Relaxed structures: P21/c Ba2Bi2O5(100) on Pmn21 Cu2ZnSiS4(010)

1 cell of Ba2Bi2O5(100) on 1 of Cu2ZnSiS4(010), with [001] along [001]; the film is strained by +0.5% and −3.4% in the plane and +1.9% along its normal. The learned potential PET-MAD placed the film on the substrate, for up to three pairs of terminations. DFT then relaxed up to 6 Å on each side of the interface, with the rest of the substrate held and the rest of the film rigid, and the same atoms of each slab alone.

The interface (12 Ba, 12 Bi, 12 Cu, 30 O, 24 S, 6 Si and 6 Zn atoms), relaxed in r2SCAN+rVV10:
102
Lattice="6.0986 0 0 0 7.283 0 0 0 53.76" pbc="T T F"
S 0.712 1.728 6.688
S 0.714 5.562 6.686
Cu 2.787 1.819 7.377
Cu 2.786 5.462 7.38
S 4.014 0 7.707
Si 0.075 0.003 7.771
Zn 0.134 3.647 7.91
S 3.852 3.641 8.049
S 0.755 0.004 9.821
Zn 3.095 0.002 9.867
Si 3.098 3.643 10.049
S 0.959 3.643 10.091
Cu 6.093 1.79 11.006
Cu 6.092 5.499 11.004
S 3.828 1.901 11.068
S 3.828 5.387 11.067
S 0.771 1.729 13.166
Cu 3.031 1.84 13.21
Cu 3.031 5.443 13.21
S 0.771 5.554 13.166
S 4.003 0 14.149
Si 0.045 0 14.212
Zn 0.037 3.642 14.331
S 3.802 3.642 14.38
S 0.752 0 16.226
Zn 3.087 0 16.275
Si 3.094 3.642 16.394
S 0.954 3.642 16.457
Cu 6.08 1.802 17.396
S 3.82 1.912 17.44
S 3.82 5.37 17.44
Cu 6.08 5.481 17.396
S 0.759 1.748 19.553
Cu 3.017 1.812 19.583
Cu 3.03 5.421 19.596
S 0.77 5.537 19.553
S 4.008 7.266 20.509
Si 0.055 7.28 20.587
S 3.784 3.606 20.751
Zn 0.028 3.651 20.772
Zn 3.121 7.221 22.634
S 0.767 7.255 22.595
Si 3.096 3.616 22.778
S 0.942 3.745 22.928
Cu 5.923 1.863 23.32
S 3.899 5.308 23.785
S 3.747 1.878 23.855
Cu 0.052 5.525 24.069
O 0.672 6.256 25.753
Bi 2.754 6.697 26.274
Bi 6.039 1.26 26.385
O 4.608 0.36 27.626
O 1.596 0.689 27.658
O 5.827 2.904 27.689
O 2.804 5.225 27.692
Ba 3.153 2.784 28.147
Ba 6.076 5.343 28.083
Ba 3.101 6.416 30.041
Ba 0.082 1.761 30.056
O 3.349 1.59 30.468
O 1.605 3.962 30.507
O 4.636 4.204 30.484
O 0.324 6.578 30.452
Bi 3.443 3.129 31.83
Bi 0.39 5.054 31.827
O 5.306 2.274 32.743
O 2.249 5.907 32.752
Bi 1.062 1.414 33.668
Bi 4.111 6.769 33.67
O 5.944 0.346 35.011
O 2.899 0.554 35.016
O 1.151 2.945 35.037
O 4.211 5.236 35.034
Ba 4.433 2.775 35.459
Ba 1.379 5.407 35.453
Ba 1.429 1.765 37.39
Ba 4.478 6.415 37.393
O 4.703 1.594 37.816
O 2.963 3.983 37.837
O 6.011 4.195 37.828
O 1.66 6.586 37.809
Bi 4.801 3.129 39.18
Bi 1.747 5.054 39.177
O 0.565 2.274 40.094
O 3.607 5.907 40.103
Bi 2.419 1.414 41.018
Bi 5.469 6.769 41.02
O 1.205 0.299 42.323
O 4.278 0.552 42.371
O 2.47 2.911 42.433
O 5.582 5.209 42.363
Ba 2.735 5.382 42.798
Ba 5.803 2.761 42.858
Ba 5.75 6.429 44.664
Ba 2.846 1.651 44.813
O 0.08 1.584 45.211
O 4.332 3.943 45.215
O 3.097 6.481 45.153
O 1.149 4.441 45.371
Bi 2.962 4.831 46.521
Bi 0.129 3.029 46.663
O 2.168 2.705 47.074

The strained slab of P21/c Ba2Bi2O5(100) alone (12 Ba, 12 Bi and 30 O atoms), relaxed in r2SCAN+rVV10:
54
Lattice="6.0986 0 0 0 7.283 0 0 0 34.56" pbc="T T F"
O 0.592 6.339 6.636
Bi 2.639 6.647 7.055
Bi 5.906 1.167 7.205
O 1.629 0.784 8.341
O 4.536 0.275 8.509
O 2.688 5.2 8.5
O 5.761 2.829 8.569
Ba 6.034 5.277 8.905
Ba 3.128 2.771 9.056
Ba 0.054 1.726 10.908
Ba 3.087 6.386 10.856
O 4.612 4.179 11.334
O 0.326 6.536 11.276
O 3.323 1.548 11.35
O 1.585 3.922 11.377
Bi 3.425 3.111 12.686
Bi 0.372 5.035 12.683
O 5.288 2.255 13.6
O 2.231 5.888 13.609
Bi 1.044 1.395 14.524
Bi 4.093 6.751 14.526
O 5.926 0.327 15.868
O 2.881 0.535 15.872
O 1.133 2.926 15.893
O 4.193 5.217 15.89
Ba 4.415 2.756 16.316
Ba 1.361 5.388 16.31
Ba 1.411 1.747 18.247
Ba 4.46 6.396 18.25
O 4.685 1.575 18.672
O 2.945 3.965 18.694
O 5.993 4.176 18.685
O 1.642 6.568 18.666
Bi 4.783 3.111 20.037
Bi 1.729 5.035 20.034
O 0.547 2.255 20.95
O 3.589 5.888 20.959
Bi 2.401 1.395 21.875
Bi 5.451 6.751 21.877
O 1.187 0.28 23.18
O 4.26 0.534 23.228
O 5.564 5.19 23.22
O 2.452 2.893 23.289
Ba 5.785 2.742 23.715
Ba 2.717 5.363 23.655
Ba 5.732 6.41 25.52
Ba 2.828 1.633 25.67
O 3.079 6.463 26.009
O 0.062 1.565 26.067
O 4.314 3.924 26.071
O 1.131 4.423 26.228
Bi 2.944 4.812 27.378
Bi 0.111 3.01 27.519
O 2.15 2.686 27.93
